Relaxed point defects in CdInPSe (R3m)

Each is one defect in a periodic cell, named by the atoms that it adds and removes. Nearby atoms may have rearranged, and its site needn't be the most stable one. Unless it was free, the lattice is the bulk crystal's, which may come from another functional.

One interstitial P atom (Cd12In12P13Se12, charge +2, atomic moments summing to 0.6 μB), loosely relaxed in r2SCAN:
49
Lattice="-8.4591 2.4419 -7.0149 -2.1148 -8.5468 -7.0149 -10.5739 1.221 7.0149" pbc="T T T"
P -10.503 -6.167 -11.491
In -10.497 -3.739 -10.647
Se -6.224 -3.787 -8.181
Se -4.161 -7.386 -8.085
Se -14.822 -3.689 -8.107
Se -10.545 -3.725 -8.011
Se -8.387 -0.01 -8.038
Cd -8.355 -4.914 -7.175
Cd -10.492 -1.268 -7.079
Cd -16.901 -4.958 -7.038
Cd -12.721 -4.855 -6.996
P -6.169 -1.47 -4.674
P -8.226 -4.774 -4.612
P -14.908 -1.232 -4.591
P -12.71 2.394 -4.559
P -16.899 -5.027 -4.508
P -4.118 -4.988 -4.483
P -12.642 -4.853 -4.467
P -10.82 -1.096 -4.528
P -19.023 -1.212 -4.331
In -16.942 -2.564 -3.805
In -6.213 -6.229 -3.727
In -14.733 -6.13 -3.704
In -3.956 -2.548 -3.74
In -12.883 -2.435 -3.733
In -6.321 1.064 -3.727
In -14.789 1.173 -3.733
In -10.576 1.345 -3.717
In -10.492 -5.946 -3.609
P -7.073 -3.16 -3.618
In -9.235 -2.036 -2.963
Se -4.175 -2.498 -1.101
Se -12.705 -2.429 -1.094
Se -6.307 1.138 -1.088
Se -14.743 1.178 -1.099
Se -10.561 1.27 -1.081
Se -10.51 -6.046 -0.993
Se -8.657 -2.31 -0.529
Cd -16.852 -0.135 -0.214
Cd -6.356 -3.668 -0.142
Cd -4.17 -0.057 -0.076
Cd -14.739 -3.749 0.004
Cd -12.636 -0.008 -0.025
Cd -18.974 3.647 0.003
Cd -10.814 -3.724 0.204
Cd -8.465 0.266 0.164
P -12.531 0.001 2.502
P -8.354 0.149 2.659
In -10.443 -1.177 3.343

One interstitial P atom (Cd12In12P13Se12, charge -2, atomic moments summing to 0.6 μB), relaxed in r2SCAN:
49
Lattice="-8.4591 2.4419 -7.0149 -2.1148 -8.5468 -7.0149 -10.5739 1.221 7.0149" pbc="T T T"
P -10.556 -6.095 -11.564
In -10.59 -3.683 -10.708
Se -14.868 -3.702 -8.01
Se -6.318 -3.654 -7.959
Se -10.531 -3.625 -8.043
Se -8.162 -0.153 -7.852
Se -4.214 -6.993 -7.846
Cd -17.006 -4.919 -6.965
Cd -8.446 -4.88 -6.968
Cd -12.671 -4.836 -7.046
Cd -10.457 -1.13 -7.015
Cd -14.942 -1.303 -6.869
Cd -4.182 -4.682 -6.711
Cd -6.149 -1.289 -6.717
P -12.755 -4.985 -4.531
P -10.58 -1.27 -4.454
P -12.737 2.466 -4.451
P -16.92 -4.92 -4.429
P -8.472 -4.89 -4.426
P -14.869 -1.259 -4.361
P -19.062 -1.206 -4.424
P -4.226 -4.767 -4.21
P -6.242 -1.277 -4.215
In -14.842 -6.413 -3.943
In -10.566 1.229 -3.859
In -12.724 -2.546 -3.789
In -14.91 1.243 -3.786
In -10.611 -6.126 -3.74
In -6.336 -6.089 -3.653
In -8.446 -2.439 -3.655
In -6.371 1.215 -3.695
In -16.969 -2.475 -3.601
In -3.984 -2.299 -3.474
P -1.928 -1.103 -2.429
Se -12.685 -2.522 -1.168
Se -14.871 1.261 -1.166
Se -10.364 1.34 -1.235
Se -10.613 -6.126 -1.087
Se -8.524 -2.481 -0.997
Se -6.29 1.234 -1.029
Cd -12.559 0.075 -0.756
Se -4.36 -2.517 -0.702
Cd -0.111 -0.064 -0.111
Cd -8.408 -0.015 -0.029
Cd -4.093 0.054 0.004
Cd -10.648 -3.719 0.053
P -12.883 -0.123 1.68
P -8.579 -0.008 2.487
In -10.855 -1.101 3.089

One interstitial Cd atom (Cd13In12P12Se12, charge +2), relaxed in r2SCAN:
49
Lattice="-8.4591 2.4419 -7.0149 -2.1148 -8.5468 -7.0149 -10.5739 1.221 7.0149" pbc="T T T"
P -10.58 -6.109 -11.439
In -10.558 -3.667 -10.717
Se -4.243 -7.248 -8.058
Se -14.785 -3.657 -8.057
Se -10.559 -3.695 -8.079
Se -6.372 -3.672 -8.063
Se -8.405 -0.05 -8.061
Cd -16.916 -4.852 -7.023
Cd -12.684 -4.873 -7.009
Cd -8.472 -4.897 -6.973
Cd -21.049 -4.83 -6.928
Cd -4.246 -4.738 -6.946
Cd -10.592 -1.366 -6.909
Cd -14.955 -1.302 -6.914
P -12.654 -4.851 -4.479
P -8.462 -4.888 -4.452
P -16.954 -4.849 -4.49
P -19.023 -1.267 -4.493
P -4.235 -4.932 -4.446
P -14.795 -1.214 -4.415
P -10.573 -1.213 -4.409
P -6.39 -1.2 -4.445
P -12.682 2.438 -4.406
In -14.806 -5.97 -3.824
In -4.336 -2.503 -3.787
In -10.572 -6.104 -3.713
In -6.371 -6.108 -3.687
In -8.475 -2.465 -3.691
In -16.902 -2.43 -3.696
In -12.683 -2.43 -3.682
In -14.792 1.222 -3.684
In -10.57 1.222 -3.671
In -6.339 1.237 -3.698
Cd -2.105 -1.209 -1.856
Se -10.56 -6.095 -1.074
Se -6.357 1.243 -1.061
Se -12.677 -2.453 -1.025
Se -4.282 -2.477 -1.023
Se -8.449 -2.426 -1.046
Se -14.809 1.245 -1.027
Se -10.554 1.232 -1.019
Cd -12.681 0.009 -0.091
Cd -10.551 -3.672 -0.012
Cd -8.447 0.001 0.005
Cd -16.802 -0.076 0.069
Cd -4.356 0.047 0.107
P -8.417 0.015 2.536
P -12.692 0 2.55
In -10.463 -1.288 3.189

One interstitial In atom (Cd12In13P12Se12, charge +3), relaxed in r2SCAN:
49
Lattice="-8.4591 2.4419 -7.0149 -2.1148 -8.5468 -7.0149 -10.5739 1.221 7.0149" pbc="T T T"
P -10.579 -6.109 -11.434
In -10.553 -3.665 -10.734
Se -4.236 -7.314 -8.106
Se -10.557 -3.691 -8.106
Se -6.387 -3.686 -8.101
Se -14.765 -3.645 -8.084
Se -8.453 -0.007 -8.104
Cd -16.897 -4.84 -7.06
Cd -12.676 -4.869 -7.037
Cd -8.486 -4.9 -6.99
Cd -20.983 -4.777 -6.899
Cd -10.587 -1.412 -6.88
Cd -14.983 -1.323 -6.917
P -4.239 -4.961 -4.481
P -8.465 -4.891 -4.475
P -16.965 -4.844 -4.53
P -12.637 -4.846 -4.511
P -19.019 -1.285 -4.529
P -6.415 -1.194 -4.482
P -14.784 -1.213 -4.432
P -10.575 -1.212 -4.399
P -12.679 2.432 -4.398
In -14.803 -5.931 -3.911
In -4.385 -2.533 -3.866
In -10.571 -6.108 -3.739
In -6.383 -6.111 -3.707
In -8.483 -2.478 -3.71
In -16.891 -2.429 -3.731
In -12.683 -2.435 -3.699
In -14.791 1.217 -3.698
In -10.566 1.222 -3.678
In -6.334 1.236 -3.722
In -2.116 -1.219 -1.901
Se -10.539 -6.084 -1.107
Se -8.425 -2.417 -1.071
Se -4.236 -2.445 -1.071
Se -6.362 1.251 -1.093
Se -12.681 -2.483 -1.039
Se -14.833 1.247 -1.039
Se -10.558 1.23 -1.024
Cd -12.695 -0.005 -0.181
Cd -10.524 -3.665 -0.045
Cd -14.84 -3.502 0.043
Cd -16.799 -0.108 0.041
Cd -8.441 0.004 -0.022
Cd -4.406 0.087 0.137
P -8.398 0.019 2.504
P -12.694 -0.005 2.558
In -10.421 -1.313 3.109

One interstitial In atom (Cd12In13P12Se12, charge +1), loosely relaxed in r2SCAN:
49
Lattice="-8.4591 2.4419 -7.0149 -2.1148 -8.5468 -7.0149 -10.5739 1.221 7.0149" pbc="T T T"
P -10.553 -6.093 -11.516
In -10.565 -3.673 -10.717
Se -4.23 -7.512 -8.15
Se -8.61 0.087 -8.15
Se -14.807 -3.68 -8.055
Se -6.391 -3.694 -8.095
Se -10.537 -3.64 -8.074
Cd -4.287 -5.231 -7.022
Cd -16.93 -4.877 -7.008
Cd -8.49 -4.895 -6.966
Cd -21.073 -4.844 -7.009
Cd -12.662 -4.799 -7.005
Cd -14.881 -1.269 -6.978
Cd -10.594 -1.249 -6.981
Cd -6.66 -1.104 -7.022
P -16.926 -4.891 -4.482
P -12.676 -4.877 -4.485
P -19.041 -1.226 -4.48
P -14.828 -1.235 -4.455
P -10.578 -1.221 -4.464
P -12.692 2.44 -4.462
P -8.455 -4.88 -4.443
P -4.245 -4.929 -4.425
P -6.392 -1.21 -4.424
In -14.792 -6.093 -3.792
In -10.556 1.232 -3.8
In -10.57 -6.104 -3.733
In -6.365 -6.129 -3.676
In -16.944 -2.458 -3.731
In -12.698 -2.44 -3.75
In -8.492 -2.444 -3.673
In -14.808 1.212 -3.747
In -6.348 1.234 -3.7
In -4.251 -2.451 -3.55
Se -10.55 -6.092 -1.084
Se -12.658 -2.451 -1.098
Se -14.791 1.246 -1.095
Se -6.303 1.247 -1.058
Se -10.35 1.35 -1.147
Se -4.274 -2.47 -0.964
Se -8.471 -2.436 -1.036
Cd -12.354 0.19 -0.114
Cd -10.569 -3.678 0.008
Cd -8.368 -0.016 0.007
Cd -4.27 -0.009 0.036
In -14.764 -1.21 0.523
P -12.678 0.007 2.494
P -8.447 0.007 2.528
In -10.558 -1.218 3.222

Se in place of one In atom (Cd12In11P12Se13, charge +1), relaxed in r2SCAN:
48
Lattice="-8.4591 2.4419 -7.0149 -2.1148 -8.5468 -7.0149 -10.5739 1.221 7.0149" pbc="T T T"
Cd -10.553 -6.094 -13.928
P -10.55 -6.093 -11.411
In -10.577 -3.622 -10.748
Se -4.177 -7.345 -8.059
Se -14.819 -3.67 -8.076
Se -6.343 -3.667 -8.071
Se -10.573 -3.609 -8.101
Se -8.448 0.052 -8.059
Cd -12.662 -4.898 -7.153
Cd -8.488 -4.904 -7.154
Cd -16.905 -4.905 -6.951
Cd -4.247 -4.903 -7.027
Cd -10.569 -1.182 -7.037
Cd -6.369 -1.23 -7.029
P -12.572 -4.955 -4.583
P -8.553 -4.943 -4.59
P -4.281 -4.896 -4.488
P -6.374 -1.265 -4.489
P -14.815 -1.233 -4.474
P -10.575 -1.205 -4.499
P -12.672 2.425 -4.499
P -16.839 -4.911 -4.427
P -19.01 -1.145 -4.423
Se -10.553 -6.1 -3.756
In -14.737 -6.164 -3.675
In -6.374 -6.153 -3.705
In -16.932 -2.457 -3.707
In -8.509 -2.452 -3.705
In -4.253 -2.46 -3.714
In -12.653 -2.432 -3.702
In -14.776 1.24 -3.704
In -10.553 1.228 -3.705
In -6.309 1.192 -3.734
Se -12.689 -2.475 -1.064
Se -8.47 -2.462 -1.062
Se -4.24 -2.451 -1.069
Se -14.829 1.23 -1.065
Se -10.624 1.19 -1.068
Se -6.295 1.189 -1.086
Se -10.552 -6.096 -0.803
Cd -8.457 0.022 -0.143
Cd -6.35 -3.671 -0.004
Cd -12.747 -0.037 -0.025
Cd -4.19 -0.02 -0.021
Cd -10.582 -3.649 0.067
P -8.46 0.126 2.427
P -12.715 -0.02 2.514
In -10.589 -1.142 3.34

P in place of one Cd atom (Cd11In12P13Se12, charge +3), loosely relaxed in r2SCAN:
48
Lattice="-8.4591 2.4419 -7.0149 -2.1148 -8.5468 -7.0149 -10.5739 1.221 7.0149" pbc="T T T"
P -10.558 -6.099 -11.824
In -10.595 -3.574 -10.814
Se -10.555 -3.674 -8.159
Se -14.876 -3.672 -8.053
Se -6.383 -3.683 -8.036
Se -3.938 -7.475 -7.88
Se -8.445 0.327 -7.882
Cd -12.702 -4.866 -7.076
Cd -8.516 -4.919 -6.973
Cd -10.667 -1.269 -7.019
Cd -16.87 -4.974 -6.907
P -12.684 -4.858 -4.51
P -4.286 -4.882 -4.466
P -10.566 -1.259 -4.507
P -6.371 -1.27 -4.467
P -14.795 -1.214 -4.482
P -12.717 2.467 -4.505
P -16.87 -4.872 -4.377
P -8.496 -4.908 -4.423
P -19.002 -1.184 -4.38
In -14.728 -6.14 -3.804
In -10.625 -6.133 -3.803
In -10.65 1.175 -3.836
In -6.277 1.158 -3.8
In -6.379 -6.115 -3.68
In -8.485 -2.47 -3.683
In -16.875 -2.415 -3.669
In -12.695 -2.424 -3.724
In -4.234 -2.444 -3.727
In -14.791 1.209 -3.719
Se -10.492 1.265 -1.183
Se -12.688 -2.437 -1.071
Se -4.233 -2.443 -1.089
Se -14.797 1.221 -1.067
Se -6.341 1.241 -1.144
Se -8.504 -2.503 -1.041
Se -10.823 -6.249 -0.84
Cd -12.612 0.043 -0.085
Cd -8.443 -0.024 -0.062
P -12.675 -7.318 -0.022
Cd -6.358 -3.669 -0.003
Cd -14.791 -3.564 0.04
Cd -4.316 -0.057 -0.002
Cd -16.83 -0.034 0.038
Cd -10.632 -3.576 0.105
P -12.701 -0.007 2.488
P -8.434 -0.008 2.504
In -10.566 -1.138 3.208

Cd in place of one Se atom (Cd13In12P12Se11, charge +2), relaxed in r2SCAN:
48
Lattice="-8.4591 2.4419 -7.0149 -2.1148 -8.5468 -7.0149 -10.5739 1.221 7.0149" pbc="T T T"
P -10.56 -6.097 -11.415
In -10.608 -3.647 -10.711
Se -4.21 -7.299 -8.096
Se -6.351 -3.689 -8.085
Se -14.808 -3.649 -8.098
Se -10.574 -3.636 -8.068
Se -8.417 0.015 -8.092
Cd -8.48 -4.898 -7.052
Cd -12.688 -4.881 -7.047
Cd -4.255 -4.882 -6.994
Cd -6.337 -1.3 -6.982
Cd -14.756 -1.225 -7.012
Cd -10.607 -1.221 -7.006
Cd -16.733 -4.911 -6.901
Cd -8.668 2.41 -6.871
P -12.71 -4.865 -4.494
P -8.439 -4.876 -4.504
P -4.244 -4.888 -4.473
P -14.794 -1.244 -4.488
P -10.557 -1.201 -4.482
P -6.347 -1.234 -4.465
P -12.663 2.437 -4.493
P -16.931 -4.89 -4.421
P -19.038 -1.257 -4.444
In -10.573 -6.051 -3.937
In -14.754 1.191 -3.786
In -14.792 -6.125 -3.73
In -6.347 -6.125 -3.743
In -4.242 -2.457 -3.717
In -16.893 -2.441 -3.709
In -12.658 -2.422 -3.748
In -8.469 -2.441 -3.748
In -10.572 1.222 -3.691
In -6.344 1.187 -3.698
Se -12.725 -2.452 -1.093
Se -8.444 -2.528 -1.085
Se -4.211 -2.428 -1.072
Se -14.83 1.218 -1.095
Se -6.331 1.203 -1.052
Se -10.557 1.214 -1.041
Cd -8.438 -0.056 -0.075
Cd -12.669 -0.008 -0.008
Cd -4.212 -0.001 -0.013
Cd -10.602 -3.334 0.112
P -12.714 -0.006 2.523
P -8.458 -0.026 2.513
In -10.614 -1.236 3.257
Cd -8.468 0.885 5.436

Cd in place of one Se atom (Cd13In12P12Se11, charge +4), relaxed in r2SCAN:
48
Lattice="-8.4591 2.4419 -7.0149 -2.1148 -8.5468 -7.0149 -10.5739 1.221 7.0149" pbc="T T T"
P -10.558 -6.095 -11.334
In -10.636 -3.63 -10.712
Se -4.143 -7.25 -8.069
Se -6.313 -3.663 -8.11
Se -14.855 -3.584 -8.127
Se -10.535 -3.608 -8.07
Se -8.448 0.006 -8.071
Cd -8.423 -4.826 -7.052
Cd -12.708 -4.731 -7.078
Cd -4.257 -4.846 -6.954
Cd -6.339 -1.372 -6.891
Cd -10.741 -1.277 -6.915
Cd -16.433 -5.088 -6.771
Cd -8.917 2.236 -6.713
P -12.758 -4.806 -4.515
P -8.422 -4.839 -4.501
P -19.05 -1.274 -4.454
P -14.785 -1.25 -4.505
P -12.608 2.467 -4.518
P -16.921 -4.879 -4.372
P -4.26 -4.865 -4.45
P -10.56 -1.16 -4.425
P -6.36 -1.217 -4.407
In -10.595 -5.979 -4.292
In -14.656 1.18 -3.918
In -6.35 -6.119 -3.757
In -14.786 -6.1 -3.672
In -4.273 -2.458 -3.679
In -16.889 -2.414 -3.73
In -12.646 -2.384 -3.719
In -8.485 -2.412 -3.721
In -6.331 1.199 -3.666
In -10.57 1.244 -3.602
Cd -16.92 2.492 -1.966
Se -8.439 -2.495 -1.058
Se -12.739 -2.431 -1.08
Se -4.199 -2.38 -1.053
Se -14.803 1.222 -1.109
Se -10.606 1.304 -0.968
Se -6.293 1.263 -1.019
Cd -8.44 0.005 -0.259
Cd -6.279 -3.623 -0.003
Cd -4.164 0.054 -0.037
Cd -10.608 -3.265 0.124
Cd -12.597 -0.063 0.057
P -8.477 -0.002 2.507
P -12.777 0.04 2.553
In -10.74 -1.273 3.188

Cd in place of one Se atom (Cd13In12P12Se11, charge -2), relaxed in r2SCAN:
48
Lattice="-8.4591 2.4419 -7.0149 -2.1148 -8.5468 -7.0149 -10.5739 1.221 7.0149" pbc="T T T"
P -10.541 -6.085 -11.227
In -10.576 -3.606 -10.601
Se -15.149 -3.755 -8.141
Se -6.289 -3.62 -8.135
Se -10.661 -3.546 -7.975
Se -3.953 -7.419 -7.938
Se -8.383 0.322 -7.947
Cd -8.455 -4.88 -7.305
Cd -12.93 -4.788 -7.155
Cd -4.23 -4.931 -7.044
Cd -10.476 -1.041 -7.035
Cd -17.367 -5.205 -6.763
Cd -20.485 -4.439 -6.626
P -8.372 -4.837 -4.796
P -12.717 -4.864 -4.641
P -14.802 -1.216 -4.58
P -4.227 -4.887 -4.476
P -10.564 -1.201 -4.491
P -6.348 -1.219 -4.469
P -12.67 2.436 -4.49
P -16.846 -4.945 -4.291
P -19.047 -1.142 -4.342
In -10.499 -6.043 -4.009
In -6.396 -6.085 -3.774
In -12.695 -2.458 -3.784
In -8.466 -2.506 -3.77
In -16.905 -2.433 -3.775
In -14.829 1.231 -3.779
In -4.217 -2.436 -3.729
In -10.587 1.213 -3.673
In -14.693 -6.101 -3.582
In -6.305 1.189 -3.58
Cd -10.219 -6.008 -1.421
Se -8.722 -2.722 -1.122
Se -4.275 -2.472 -1.068
Se -12.768 -2.357 -1.121
Se -14.759 1.097 -1.114
Se -6.317 1.085 -0.954
Se -10.542 1.24 -1.029
Cd -6.465 -3.737 -0.109
Cd -8.517 -0.281 -0.133
Cd -16.962 0.041 -0.022
Cd -12.647 0.014 0.047
Cd -4.064 -0.011 -0.021
Cd -11.098 -3.974 0.186
P -8.46 -0.022 2.376
P -12.653 0.012 2.594
In -10.505 -1.149 3.42

Cd in place of one Se atom (Cd13In12P12Se11, charge -4), loosely relaxed in r2SCAN:
48
Lattice="-8.4591 2.4419 -7.0149 -2.1148 -8.5468 -7.0149 -10.5739 1.221 7.0149" pbc="T T T"
P -10.677 -6.127 -11.334
In -10.549 -3.651 -10.699
Se -14.502 -3.603 -8.171
Se -8.634 0.031 -8.064
Se -4.294 -7.345 -7.991
Se -10.516 -3.742 -8.049
Se -6.188 -3.501 -8.037
Cd -8.28 -4.86 -7.136
Cd -12.619 -5.059 -7.026
Cd -10.655 -1.288 -7.045
Cd -16.745 -4.032 -6.735
P -8.411 -4.851 -4.628
P -12.684 -4.923 -4.523
P -4.199 -4.873 -4.51
P -19.039 -1.261 -4.54
P -14.793 -1.208 -4.459
P -10.618 -1.246 -4.499
P -6.338 -1.165 -4.519
P -12.746 2.442 -4.475
P -16.825 -4.887 -4.302
In -6.345 -6.07 -3.781
In -8.439 -2.438 -3.788
In -4.228 -2.419 -3.759
In -14.74 -6.18 -3.66
In -12.706 -2.51 -3.652
In -16.934 -2.405 -3.665
In -10.667 1.177 -3.66
In -14.918 1.261 -3.711
In -6.34 1.278 -3.747
In -10.513 -6.064 -3.612
Cd -10.39 -7.249 -1.228
Se -8.579 -2.599 -1.175
Se -4.292 -2.428 -1.084
Se -6.414 1.212 -1.082
Se -14.903 1.584 -1.059
Se -12.378 -2.767 -1.036
Se -10.742 1.069 -1.025
Cd -13.021 -0.242 -0.192
Cd -8.555 -0.193 -0.155
Cd -10.477 -4.679 -0.103
Cd -14.659 -3.629 -0.052
Cd -16.969 0.23 -0.056
Cd -6.443 -3.637 -0.019
Cd -4.312 0.001 0.002
Cd -12.626 -7.093 0.158
P -8.527 -0.022 2.344
P -12.704 -0.027 2.436
In -10.589 -1.267 3.256

Cd in place of one Se atom (Cd13In12P12Se11, charge +3, atomic moments summing to 0.5 μB), relaxed in r2SCAN:
48
Lattice="-8.4591 2.4419 -7.0149 -2.1148 -8.5468 -7.0149 -10.5739 1.221 7.0149" pbc="T T T"
P -10.557 -6.097 -11.395
In -10.622 -3.642 -10.713
Se -4.171 -7.28 -8.09
Se -6.339 -3.701 -8.094
Se -14.837 -3.63 -8.103
Se -10.559 -3.621 -8.069
Se -8.396 -0.001 -8.101
Cd -12.696 -4.817 -7.053
Cd -8.469 -4.869 -7.042
Cd -4.25 -4.872 -6.971
Cd -14.746 -1.208 -7.02
Cd -10.644 -1.232 -6.974
Cd -16.64 -5.008 -6.862
Cd -6.338 -1.357 -6.939
Cd -8.752 2.312 -6.826
P -8.43 -4.856 -4.489
P -4.252 -4.877 -4.457
P -12.733 -4.837 -4.495
P -19.045 -1.267 -4.452
P -14.789 -1.256 -4.5
P -10.553 -1.181 -4.461
P -12.644 2.451 -4.501
P -16.938 -4.886 -4.406
P -6.351 -1.228 -4.438
In -10.583 -6.018 -4.083
In -14.709 1.173 -3.844
In -14.799 -6.112 -3.713
In -6.346 -6.122 -3.739
In -4.25 -2.455 -3.695
In -16.894 -2.43 -3.717
In -12.647 -2.401 -3.737
In -8.474 -2.42 -3.725
In -10.57 1.234 -3.662
In -6.346 1.19 -3.676
Cd -16.913 2.995 -1.785
Se -8.437 -2.492 -1.059
Se -12.736 -2.428 -1.087
Se -4.2 -2.404 -1.059
Se -14.855 1.204 -1.12
Se -6.314 1.23 -1.03
Se -10.577 1.259 -1.015
Cd -8.441 -0.008 -0.121
Cd -12.649 -0.01 0.013
Cd -4.182 0.029 -0.02
Cd -10.606 -3.284 0.117
P -12.738 0.014 2.532
P -8.465 -0.031 2.541
In -10.667 -1.258 3.227

Cd in place of one Se atom (Cd13In12P12Se11, charge -1, atomic moments summing to 0.5 μB), relaxed in r2SCAN:
48
Lattice="-8.4591 2.4419 -7.0149 -2.1148 -8.5468 -7.0149 -10.5739 1.221 7.0149" pbc="T T T"
P -10.58 -6.07 -11.301
In -10.572 -3.621 -10.563
Se -14.795 -3.72 -8.141
Se -6.344 -3.576 -8.132
Se -4.241 -7.3 -8.027
Se -8.388 0.446 -7.964
Se -10.562 -3.515 -7.948
Cd -8.43 -4.93 -7.229
Cd -12.683 -4.865 -7.04
Cd -6.453 -1.131 -7.034
Cd -10.454 -0.989 -7.024
Cd -16.817 -5.054 -6.945
P -8.375 -4.9 -4.712
P -12.646 -4.925 -4.525
P -4.198 -4.884 -4.484
P -14.781 -1.249 -4.549
P -10.552 -1.212 -4.485
P -6.372 -1.239 -4.477
P -12.679 2.416 -4.484
P -16.888 -4.906 -4.411
P -19.058 -1.136 -4.294
In -10.44 -6.195 -3.916
In -6.336 -6.109 -3.79
In -12.667 -2.485 -3.781
In -8.476 -2.538 -3.755
In -16.91 -2.423 -3.77
In -14.812 1.194 -3.764
In -14.749 -6.089 -3.675
In -4.235 -2.437 -3.734
In -10.582 1.205 -3.673
In -6.333 1.196 -3.693
Cd -10.286 -6.126 -1.275
Se -8.726 -2.824 -1.106
Se -4.261 -2.468 -1.072
Se -12.735 -2.392 -1.111
Se -14.796 1.12 -1.097
Se -6.407 1.09 -1.047
Se -10.559 1.206 -1.027
Cd -8.556 -0.34 -0.168
Cd -6.43 -3.711 -0.076
Cd -14.849 -3.605 -0.024
Cd -12.672 -0.012 0.038
Cd -4.227 -0.027 -0.009
Cd -12.514 -6.644 0.284
Cd -11.115 -3.996 0.273
P -8.445 -0.097 2.349
P -12.679 0.012 2.577
In -10.529 -1.125 3.415

Cd in place of one Se atom (Cd13In12P12Se11, charge -3, atomic moments summing to 0.5 μB), loosely relaxed in r2SCAN:
48
Lattice="-8.4591 2.4419 -7.0149 -2.1148 -8.5468 -7.0149 -10.5739 1.221 7.0149" pbc="T T T"
P -10.628 -6.118 -11.352
In -10.554 -3.654 -10.665
Se -14.637 -3.658 -8.151
Se -8.474 0.263 -8.063
Se -4.332 -7.318 -8.02
Se -10.506 -3.616 -8.027
Se -6.239 -3.513 -7.997
Cd -8.349 -4.907 -7.155
Cd -12.627 -4.959 -7.075
Cd -10.509 -1.124 -7.044
Cd -16.823 -4.226 -6.646
P -12.686 -4.916 -4.56
P -8.446 -4.922 -4.646
P -4.208 -4.89 -4.489
P -19.027 -1.258 -4.463
P -14.78 -1.236 -4.462
P -10.58 -1.246 -4.499
P -6.351 -1.212 -4.49
P -12.722 2.422 -4.482
P -16.84 -4.893 -4.211
In -10.571 -6.218 -3.837
In -6.362 -6.097 -3.779
In -8.455 -2.518 -3.783
In -14.724 -6.173 -3.679
In -12.678 -2.508 -3.667
In -4.223 -2.438 -3.742
In -14.884 1.231 -3.724
In -10.626 1.181 -3.684
In -6.342 1.228 -3.705
In -16.912 -2.402 -3.618
Cd -10.348 -7.065 -1.347
Se -8.63 -2.806 -1.165
Se -4.256 -2.447 -1.071
Se -6.465 1.145 -1.058
Se -14.881 1.556 -1.067
Se -12.456 -2.643 -1.03
Se -10.68 1.131 -1.047
Cd -8.607 -0.347 -0.265
Cd -12.943 -0.127 -0.165
Cd -6.394 -3.679 -0.015
Cd -14.691 -3.622 -0.032
Cd -4.319 -0.009 -0.001
Cd -16.932 0.212 -0.027
Cd -10.648 -4.634 0.053
Cd -12.631 -6.837 0.168
P -8.493 -0.126 2.231
P -12.698 -0.026 2.454
In -10.561 -1.24 3.25

Cd in place of one P atom (Cd13In12P11Se12, charge +1), relaxed in r2SCAN:
48
Lattice="-8.4591 2.4419 -7.0149 -2.1148 -8.5468 -7.0149 -10.5739 1.221 7.0149" pbc="T T T"
Cd -10.603 -6.122 -11.493
In -10.755 -3.51 -10.788
Se -6.368 -3.676 -8.087
Se -10.562 -3.633 -8.094
Se -4.262 -7.256 -8.009
Se -14.795 -3.649 -8.03
Se -8.414 -0.066 -8.014
Cd -16.864 -4.92 -6.95
Cd -8.482 -4.897 -7.027
Cd -12.653 -4.796 -6.974
Cd -14.798 -1.218 -6.973
Cd -10.581 -1.239 -6.966
P -8.477 -4.892 -4.482
P -4.347 -4.74 -4.463
P -6.28 -1.391 -4.462
P -16.929 -4.908 -4.431
P -12.679 -4.873 -4.435
P -10.555 -1.278 -4.422
P -19.064 -1.226 -4.432
P -14.816 -1.224 -4.437
P -12.737 2.492 -4.423
In -6.296 0.995 -3.777
In -14.807 -6.071 -3.685
In -10.562 -6.099 -3.711
In -6.361 -6.042 -3.654
In -16.95 -2.461 -3.708
In -12.725 -2.459 -3.663
In -8.414 -2.486 -3.654
In -14.843 1.204 -3.662
In -4.163 -2.402 -3.615
In -10.948 1.013 -3.5
Se -6.31 1.217 -1.082
Se -10.467 -6.044 -1.028
Se -12.675 -2.399 -1.019
Se -8.442 -2.442 -1.015
Se -4.203 -2.427 -0.977
Se -14.76 1.213 -1.019
Se -10.512 1.257 -0.966
Cd -14.819 -3.564 0.035
Cd -16.839 -0.062 0.036
Cd -8.363 -0.012 0.036
Cd -4.249 0.001 0.049
Cd -10.579 -3.596 0.063
Cd -12.663 0.016 0.088
P -12.643 0.028 2.622
P -8.452 0.002 2.577
In -10.552 -1.247 3.325
Cd -10.531 1.243 6.476

Cd in place of one P atom (Cd13In12P11Se12, charge +3), relaxed in r2SCAN:
48
Lattice="-8.4591 2.4419 -7.0149 -2.1148 -8.5468 -7.0149 -10.5739 1.221 7.0149" pbc="T T T"
In -10.566 -3.279 -10.668
Cd -10.583 -6.11 -9.713
Se -4.34 -7.265 -8.084
Se -14.818 -3.647 -8.075
Se -6.309 -3.644 -8.066
Se -8.46 -0.125 -8.085
Se -10.582 -3.713 -8.048
Cd -16.913 -4.906 -7.055
Cd -8.365 -4.825 -6.963
Cd -14.829 -1.235 -6.997
Cd -10.642 -1.178 -7.01
Cd -12.798 -4.869 -6.949
P -8.447 -4.875 -4.458
P -4.273 -4.859 -4.511
P -16.881 -4.816 -4.522
P -10.563 -1.278 -4.496
P -6.344 -1.275 -4.512
P -18.962 -1.227 -4.521
P -14.79 -1.213 -4.479
P -12.741 2.486 -4.497
P -12.68 -4.88 -4.44
In -14.803 -6.09 -3.744
In -10.551 -6.093 -3.74
In -6.35 -6.083 -3.682
In -12.712 -2.451 -3.709
In -8.448 -2.454 -3.683
In -16.872 -2.412 -3.669
In -4.215 -2.436 -3.72
In -10.843 1.074 -3.693
In -14.828 1.205 -3.71
In -5.984 1.025 -3.649
Se -10.543 -6.088 -1.068
Se -8.454 -2.464 -1.062
Se -4.267 -2.461 -1.081
Se -12.659 -2.403 -1.071
Se -14.758 1.23 -1.073
Se -10.58 1.222 -1.031
Se -6.402 1.244 -1.037
Cd -14.746 -3.605 -0.023
Cd -10.593 -3.647 -0.041
Cd -4.234 -0.078 0.003
Cd -16.839 0.018 -0.025
Cd -8.51 -0.103 0.062
Cd -12.743 -0.028 0.065
P -12.68 0.005 2.578
P -8.456 0.004 2.571
In -10.564 -1.234 3.272
Cd -10.626 1.191 6.29
